Relaxed surfaces of Zn3BeO4 (Pmn21)

Miller indices refer to the conventional cell with roughly a = 6.2 Å, b = 5.4 Å, c = 5.0 Å. A slab's termination, or an adsorbate's site, needn't be the most stable one. Unless it was free, the lattice is the bulk crystal's, which may come from another functional.

A (010) slab (4 Be, 16 O and 12 Zn atoms), relaxed in r2SCAN:
32
Lattice="5.0109 0 0 0 6.1625 0 0 0 23.358" pbc="T T F"
O 3.055 0 7.016
Zn 4.876 0 7.378
O 3.422 3.081 7.374
Be 4.883 3.081 7.656
Zn 2.523 1.542 7.99
O 0.561 1.704 8.035
O 0.561 4.458 8.035
Zn 2.523 4.62 7.99
O 3.055 1.369 9.972
Zn 5.006 1.536 9.988
Zn 5.006 4.627 9.988
O 3.055 4.794 9.972
Be 2.525 0 10.738
O 0.88 0 10.755
Zn 2.543 3.081 10.803
O 0.572 3.081 11.032
O 3.077 0 12.326
Zn 0.038 0 12.555
Be 0.02 3.081 12.62
O 3.386 3.081 12.603
Zn 2.501 1.546 13.37
O 0.55 1.712 13.386
O 0.55 4.45 13.386
Zn 2.501 4.617 13.37
O 3.067 1.377 15.323
O 3.067 4.786 15.323
Zn 0.017 1.539 15.368
Zn 0.017 4.623 15.368
Be 2.378 0 15.702
O 0.916 0 15.984
Zn 2.37 3.081 15.98
O 0.55 3.081 16.342

A (100) slab (4 Be, 16 O and 12 Zn atoms), relaxed in r2SCAN with the first 16 atoms held:
32
Lattice="5.0109 0 0 0 5.3504 0 0 0 24.8904" pbc="T T F"
O 3.05 0.641 10.051
Zn 0.011 0.822 10.051
O 0.858 4.403 10.051
Be 2.5 4.426 10.051
O 3.041 3.647 11.426
Zn 2.506 1.757 11.577
Zn 0 3.594 11.606
O 0.536 1.703 11.758
O 3.363 0.947 13.132
Be 5.005 0.924 13.132
Zn 2.516 4.529 13.132
O 0.545 4.709 13.132
O 0.536 1.703 14.507
Zn 2.506 1.757 14.688
Zn 0 3.594 14.658
O 3.041 3.647 14.839
O 3.435 0.953 6.977
O 0.569 4.716 6.973
Zn 2.417 4.753 7.159
Be 4.906 0.715 7.277
O 0.571 1.696 8.345
Zn 0.014 3.576 8.435
Zn 2.548 1.796 8.476
O 3.06 3.661 8.678
O 3.046 0.644 16.246
Zn 0.001 0.803 16.233
O 0.857 4.395 16.245
Be 2.507 4.422 16.262
Zn 2.373 1.876 17.588
Zn 4.904 3.423 17.6
O 3.054 3.635 17.567
O 0.534 1.679 17.89

A (110) slab (6 Be, 24 O and 18 Zn atoms), relaxed in r2SCAN with the first 16 atoms held:
48
Lattice="5.0109 0 0 0 8.161 0 0 0 25.5863" pbc="T T F"
Zn 2.506 4.653 11.01
O 0.536 4.481 11.088
O 3.363 2.948 11.419
Be 5.005 2.932 11.401
O 0.858 7.54 12.008
Be 2.5 7.555 12.026
O 3.041 6.006 12.338
Zn 0 5.835 12.417
O 0.536 2.405 12.891
Zn 2.506 2.304 13.049
O 3.05 0.42 13.208
Zn 0.011 0.539 13.344
Zn 2.516 5.296 14.123
O 0.545 5.414 14.259
Zn 0 3.53 14.418
O 3.041 3.429 14.576
O 0.558 0.953 7.123
Zn 2.406 1.021 7.189
O 3.411 7.638 7.405
Be 4.891 7.853 7.664
O 0.924 4.066 7.975
Zn 0.018 2.424 8.255
O 3.058 2.497 8.308
Be 2.374 3.914 8.337
Zn 2.502 6.912 8.926
O 0.538 7.053 8.872
O 3.075 5.051 9.165
Zn 0.025 5.171 9.235
Zn 2.504 1.742 10.131
O 0.539 1.92 10.195
Zn 5.005 0.049 10.403
O 3.037 8.046 10.52
O 0.532 8 15.126
Zn 2.511 8.134 15.052
Be 4.997 6.465 15.423
O 3.361 6.436 15.483
O 0.859 2.905 16.065
Be 2.507 2.927 16.109
O 3.041 1.367 16.364
Zn 5.001 1.208 16.478
O 0.55 5.937 16.957
Zn 4.875 4.148 17.121
Zn 2.511 5.743 17.207
O 3.042 3.898 17.269
Zn 2.387 0.545 18.009
O 0.546 0.765 18.281
Zn 4.865 7.189 18.284
O 3.029 7.019 18.568

A (120) slab (10 Be, 40 O and 30 Zn atoms), relaxed in r2SCAN:
80
Lattice="5.0109 0 0 0 13.4362 0 0 0 26.26" pbc="T T F"
O 3.061 11.62 6.956
O 0.542 0.079 7.304
Zn 4.89 11.75 7.301
Zn 2.384 13.265 7.525
O 3.049 3.698 7.876
Zn 4.897 3.789 8.028
O 0.933 5.325 8.001
Be 2.394 5.033 8.298
Zn 2.528 10.526 8.455
O 3.428 8.87 8.556
O 0.564 10.419 8.587
Be 4.894 9.018 8.828
Zn 0.009 0.782 9.026
O 3.06 0.601 9.172
Zn 2.512 2.482 9.295
O 3.08 5.903 9.446
O 0.546 2.609 9.462
Zn 0.033 6.068 9.533
Zn 2.526 7.759 9.789
O 0.57 7.955 9.766
O 3.05 11.501 10.219
Zn 0.002 11.369 10.305
O 0.875 13.09 10.408
Be 2.516 13.064 10.433
Be 0 3.226 10.915
O 3.37 3.215 10.94
O 0.541 4.807 11.069
Zn 2.513 4.957 11.105
O 3.048 8.345 11.648
Zn 5.009 8.506 11.606
Zn 2.538 10.276 11.687
O 3.068 0.257 11.866
O 0.565 10.362 11.896
Zn 0.026 0.357 12.026
O 0.552 2.27 12.167
Zn 2.52 2.099 12.287
Zn 0.017 5.66 12.763
O 3.056 5.84 12.764
O 0.873 7.407 12.932
Be 2.515 7.41 12.92
Be 0.01 10.983 13.34
O 3.379 10.986 13.328
O 0.55 12.553 13.496
Zn 2.522 12.733 13.497
Zn 0.015 2.858 13.973
O 3.058 2.687 14.093
Zn 2.532 4.6 14.234
O 0.563 4.7 14.394
O 3.071 8.031 14.364
Zn 0.033 8.117 14.573
O 0.543 10.048 14.612
Zn 2.503 9.887 14.654
Zn 0.008 0 15.155
O 3.046 0.149 15.191
O 0.865 1.742 15.32
Be 2.506 1.73 15.345
Be 0.011 5.329 15.827
O 3.381 5.303 15.852
O 0.545 6.892 16.041
Zn 2.507 7.024 15.955
O 3.076 10.438 16.494
Zn 0.021 10.634 16.471
Zn 2.538 12.325 16.727
O 3.051 2.348 16.798
O 0.575 12.49 16.814
Zn 0.007 2.475 16.965
O 0.555 4.356 17.088
Zn 2.514 4.175 17.234
Be 2.389 9.375 17.432
O 3.07 7.974 17.673
O 0.923 9.523 17.704
Zn 0.022 7.867 17.805
Be 4.899 13.36 17.962
Zn 2.391 1.168 18.232
O 3.438 13.068 18.259
O 0.543 1.259 18.384
Zn 4.89 5.128 18.735
O 3.048 4.878 18.956
Zn 2.385 6.643 18.959
O 0.555 6.774 19.304
